Relaxed structures: Pnma GdScO3(100) on Pm-3m RbCaF3(110)

2 cells of GdScO3(100) on 3 of RbCaF3(110), with [010] along [1-11]; the film is strained by −0.3% and −2.8% in the plane and +1.3% along its normal. The learned potential PET-MAD placed the film on the substrate, for up to three pairs of terminations. DFT then relaxed up to 6 Å on each side of the interface, with the rest of the substrate held and the rest of the film rigid, and the same atoms of each slab alone.

The interface (18 Ca, 54 F, 28 Gd, 84 O, 18 Rb and 28 Sc atoms), relaxed in r2SCAN+rVV10:
230
Lattice="4.4376 6.2758 0 -8.8753 6.2758 0 0 0 51.2" pbc="T T F"
F -2.216 1.978 6.635
F -6.654 8.254 6.635
F -2.216 8.254 6.635
F -4.434 5.999 7.534
F 0.004 5.999 7.534
F -4.434 12.275 7.534
Rb 0.003 3.101 7.741
Ca -6.652 6.368 7.657
Ca -2.214 6.368 7.657
Ca 2.224 6.368 7.657
Rb -4.435 9.377 7.741
Rb 0.003 9.377 7.741
F -2.219 4.557 9.021
F 2.219 4.557 9.021
F -2.219 10.833 9.021
F -6.662 7.575 9.468
F -2.224 7.575 9.468
F 2.213 7.575 9.468
Ca -2.217 3.124 10.758
F -4.436 3.17 10.78
F 0.002 3.17 10.78
Ca -6.654 9.4 10.758
F -4.436 9.446 10.78
Ca -2.217 9.4 10.758
Rb -4.436 6.248 10.852
Rb 0.001 6.248 10.852
Rb -4.437 12.524 10.852
F -2.219 1.569 12.35
F -6.656 4.707 12.35
F -2.219 4.707 12.35
F 2.219 4.707 12.35
F -6.656 7.845 12.35
F -2.219 7.845 12.35
F 0 0 13.919
Rb -4.438 3.138 13.919
Rb 0 3.138 13.919
Ca -6.656 6.276 13.919
F -4.438 6.276 13.919
Ca -2.219 6.276 13.919
F 0 6.276 13.919
Ca 2.219 6.276 13.919
Rb -4.438 9.414 13.919
F -2.219 1.569 15.488
F -6.657 4.707 15.488
F -2.219 4.707 15.488
F 2.219 4.707 15.488
F -6.656 7.845 15.488
F -2.219 7.845 15.488
Rb 0 0 17.056
F -4.438 3.138 17.056
Ca -2.219 3.138 17.056
F 0 3.138 17.056
Ca 2.219 3.138 17.056
Rb -4.438 6.276 17.056
Rb 0 6.276 17.056
F -4.438 9.414 17.056
Ca -2.219 9.414 17.056
F -2.219 1.569 18.625
F -6.656 4.707 18.625
F -2.219 4.707 18.625
F 2.219 4.707 18.625
F -6.656 7.845 18.625
F -2.219 7.845 18.625
F 0.01 0.103 20.068
Rb -0.048 3.192 20.128
F -4.428 6.084 20.064
Ca -6.624 6.267 20.135
Rb -4.476 9.461 20.069
Rb -4.404 3.135 20.228
Ca -2.24 6.279 20.221
F -0.01 6.289 20.21
Ca 2.224 6.293 20.218
F 2.273 4.585 21.677
F -2.595 7.947 21.696
F -2.376 10.981 21.69
F -6.281 7.725 21.774
F -2.194 4.785 21.918
F 2.123 7.855 21.868
F 0.027 2.975 22.884
Rb -8.697 6.452 22.896
F -4.639 3.29 23.084
Rb 0.241 6.099 23.131
Rb -4.417 6.098 23.181
Ca -6.627 9.232 23.319
Ca -2.415 9.468 23.255
Ca -2.149 3.194 23.566
F -4.548 10.078 23.6
F -2.51 7.737 24.693
F 1.586 4.361 24.817
F 2.953 6.391 24.792
O -1.372 5.075 25.363
O -7.588 5.621 25.438
O -5.768 8.317 25.352
O -3.267 2.476 25.453
O -0.247 2.378 26.009
O -4.618 5.544 25.984
Gd -5.188 10.711 25.976
Gd -0.781 7.48 26.226
Sc 0.224 4.313 26.397
Sc -4.194 7.527 26.38
Sc 2.534 7.556 26.428
Sc -6.323 4.561 26.551
O -3.438 9.443 26.65
O 0.906 6.259 26.741
Gd -7.405 7.505 26.725
Gd -2.96 4.322 26.795
O 1.98 3.785 27.526
O 3.635 6.131 27.55
O -0.809 9.303 27.547
O -2.492 6.931 27.563
O -2.453 2.187 28.227
O -0.803 4.546 28.201
O -6.856 5.377 28.249
O -5.18 7.716 28.168
Gd 1.532 5.853 28.904
Gd -2.917 8.988 28.907
O 0.895 1.618 28.979
O -3.576 4.762 29.01
Sc -1.899 5.913 29.325
Sc -6.326 9.088 29.272
Sc 0.334 9.077 29.334
Sc -4.117 12.221 29.312
O -0.236 7.106 29.576
O -4.647 10.243 29.596
Gd -0.837 2.829 29.707
Gd -5.271 6.026 29.74
O 1.448 4.148 30.431
O 3.123 6.518 30.438
O -3.01 7.283 30.431
O -1.328 9.629 30.447
O -2.979 2.586 31.103
O -1.33 4.944 31.105
O -7.417 5.724 31.103
O -5.768 8.082 31.105
Gd -0.832 7.538 31.826
Gd -5.27 10.676 31.826
O -0.18 2.376 31.902
O -4.617 5.514 31.902
Sc 0.346 4.351 32.218
Sc -4.091 7.489 32.218
Sc 2.564 7.49 32.218
Sc -1.873 10.628 32.218
O 0.872 6.324 32.532
O -3.565 9.462 32.532
Gd -2.912 4.304 32.605
Gd -7.35 7.442 32.605
O 2.027 3.754 33.324
O 3.672 6.117 33.329
O -2.411 6.892 33.324
O -0.765 9.255 33.329
O -2.412 2.188 34.015
O -0.763 4.546 34.012
O -6.849 5.326 34.015
O -5.201 7.684 34.012
Gd 1.526 5.871 34.736
Gd -2.911 9.009 34.736
O 0.874 1.618 34.808
O -3.563 4.756 34.808
Sc -1.87 5.92 35.121
Sc -6.307 9.058 35.121
Sc 0.347 9.058 35.122
Sc -4.091 12.195 35.122
O -0.178 7.083 35.437
O -4.616 10.221 35.437
Gd -0.833 2.83 35.513
Gd -5.271 5.968 35.513
O 1.464 4.155 36.238
O 3.107 6.516 36.233
O -2.974 7.293 36.238
O -1.331 9.654 36.233
O -2.979 2.586 36.917
O -1.33 4.944 36.919
O -7.417 5.724 36.917
O -5.768 8.082 36.919
Gd -0.832 7.538 37.639
Gd -5.27 10.676 37.639
O -0.18 2.376 37.716
O -4.617 5.514 37.716
Sc 0.346 4.351 38.031
Sc -4.091 7.489 38.031
Sc 2.564 7.49 38.031
Sc -1.873 10.628 38.031
O 0.872 6.324 38.346
O -3.565 9.462 38.346
Gd -2.912 4.304 38.419
Gd -7.35 7.442 38.419
O 2.027 3.754 39.138
O 3.672 6.117 39.143
O -2.411 6.892 39.138
O -0.765 9.255 39.143
O -2.422 2.223 39.773
O -0.778 4.531 39.779
O -6.86 5.361 39.773
O -5.215 7.669 39.779
Gd 1.541 5.858 40.503
Gd -2.896 8.996 40.503
O 0.906 1.605 40.662
O -3.531 4.743 40.662
Sc -1.824 5.911 40.919
Sc -6.262 9.049 40.919
Sc 0.369 9.019 40.919
Sc -4.068 12.157 40.919
Gd -0.865 2.853 41.3
Gd -5.303 5.991 41.3
O -0.15 7.058 41.281
O -4.588 10.196 41.281
O 1.465 4.158 41.959
O 3.118 6.506 41.956
O -2.973 7.296 41.959
O -1.32 9.644 41.956
O -2.871 2.538 42.627
O -1.234 4.852 42.629
O -7.309 5.676 42.627
O -5.671 7.99 42.629
O -0.338 2.484 43.562
O -4.776 5.622 43.562
Gd -0.693 7.439 43.553
Gd -5.13 10.577 43.553
Sc 0.565 4.346 43.723
Sc 2.644 7.287 43.722
Sc -3.872 7.484 43.723
Sc -1.793 10.425 43.722
Gd -3.045 4.395 43.929
Gd -7.483 7.533 43.929
O 0.972 6.263 44.201
O -3.465 9.401 44.201
O 2.052 3.322 44.595
O 4.104 6.224 44.595
O -2.385 6.46 44.595
O -0.334 9.361 44.595

The strained slab of Pnma GdScO3(100) alone (28 Gd, 84 O and 28 Sc atoms), relaxed in r2SCAN+rVV10:
140
Lattice="4.4376 6.2758 0 -8.8753 6.2758 0 0 0 32" pbc="T T F"
O -3.374 2.475 6.467
O -1.332 5.362 6.465
O -7.811 5.612 6.466
O -5.771 8.5 6.467
O -0.268 2.443 6.891
O -4.705 5.581 6.891
Gd -0.692 7.45 7.112
Gd -5.129 10.588 7.113
Sc -1.931 1.416 7.35
Sc -6.368 4.553 7.35
Sc 0.147 4.354 7.351
Sc -4.292 7.492 7.35
O 1.079 6.198 7.463
O -3.358 9.335 7.462
Gd -3.02 4.392 7.569
Gd -7.46 7.528 7.569
O 1.926 3.834 8.463
O 3.593 6.188 8.463
O -2.512 6.97 8.462
O -0.846 9.325 8.464
O -2.443 2.191 9.12
O -0.76 4.576 9.118
O -6.88 5.331 9.119
O -5.195 7.716 9.12
Gd 1.56 5.861 9.784
Gd -2.879 8.997 9.784
O 0.876 1.635 9.854
O -3.562 4.772 9.854
Sc -1.911 5.94 10.189
Sc -6.349 9.079 10.188
Sc 0.326 9.102 10.188
Sc -4.11 12.24 10.189
O -0.227 7.12 10.413
O -4.664 10.259 10.413
Gd -0.847 2.852 10.608
Gd -5.283 5.992 10.608
O 1.461 4.167 11.33
O 3.127 6.513 11.332
O -2.978 7.304 11.329
O -1.312 9.65 11.333
O -2.975 2.595 11.982
O -1.326 4.952 11.984
O -7.413 5.732 11.982
O -5.764 8.09 11.984
Gd -0.828 7.546 12.704
Gd -5.266 10.684 12.704
O -0.176 2.384 12.781
O -4.613 5.522 12.781
Sc 0.35 4.359 13.096
Sc -4.088 7.497 13.096
Sc 2.568 7.498 13.096
Sc -1.87 10.636 13.096
O 0.876 6.333 13.411
O -3.561 9.47 13.411
Gd -2.909 4.313 13.483
Gd -7.346 7.451 13.483
O 2.031 3.763 14.203
O 3.676 6.125 14.207
O -2.407 6.9 14.203
O -0.761 9.263 14.207
O -2.408 2.196 14.893
O -0.759 4.554 14.89
O -6.845 5.334 14.893
O -5.197 7.692 14.89
Gd 1.53 5.879 15.614
Gd -2.907 9.017 15.614
O 0.878 1.627 15.687
O -3.56 4.764 15.687
Sc -1.866 5.929 16
Sc -6.303 9.067 16
Sc 0.351 9.066 16
Sc -4.087 12.204 16
O -0.174 7.091 16.316
O -4.612 10.229 16.316
Gd -0.829 2.838 16.392
Gd -5.267 5.976 16.392
O 1.468 4.164 17.117
O 3.11 6.525 17.111
O -2.97 7.301 17.117
O -1.327 9.662 17.111
O -2.975 2.595 17.795
O -1.326 4.952 17.797
O -7.413 5.732 17.795
O -5.764 8.09 17.797
Gd -0.828 7.546 18.518
Gd -5.266 10.684 18.518
O -0.176 2.384 18.594
O -4.613 5.522 18.594
Sc 0.35 4.359 18.91
Sc -4.088 7.497 18.91
Sc 2.568 7.498 18.91
Sc -1.87 10.636 18.91
O 0.876 6.333 19.225
O -3.561 9.47 19.225
Gd -2.909 4.313 19.297
Gd -7.346 7.451 19.297
O 2.031 3.763 20.017
O 3.676 6.125 20.021
O -2.407 6.9 20.017
O -0.761 9.263 20.021
O -2.418 2.232 20.652
O -0.774 4.539 20.657
O -6.856 5.369 20.652
O -5.211 7.677 20.657
Gd 1.545 5.866 21.382
Gd -2.892 9.004 21.382
O 0.91 1.613 21.54
O -3.527 4.751 21.54
Sc -1.82 5.919 21.797
Sc 0.373 9.027 21.797
Sc -6.258 9.057 21.797
Sc -4.064 12.165 21.797
Gd -0.861 2.861 22.179
Gd -5.299 5.999 22.179
O -0.146 7.066 22.16
O -4.584 10.204 22.16
O 1.469 4.166 22.837
O 3.122 6.515 22.834
O -2.969 7.304 22.837
O -1.316 9.652 22.834
O -2.867 2.546 23.506
O -1.23 4.861 23.507
O -7.305 5.684 23.506
O -5.668 7.999 23.507
O -0.334 2.492 24.44
O -4.772 5.63 24.44
Gd -0.689 7.447 24.431
Gd -5.127 10.585 24.431
Sc 0.569 4.354 24.601
Sc 2.648 7.295 24.601
Sc -3.868 7.492 24.601
Sc -1.789 10.433 24.601
Gd -3.041 4.403 24.807
Gd -7.479 7.541 24.807
O 0.976 6.271 25.079
O -3.461 9.409 25.079
O 2.056 3.33 25.474
O 4.107 6.232 25.473
O -2.381 6.468 25.474
O -0.33 9.37 25.473
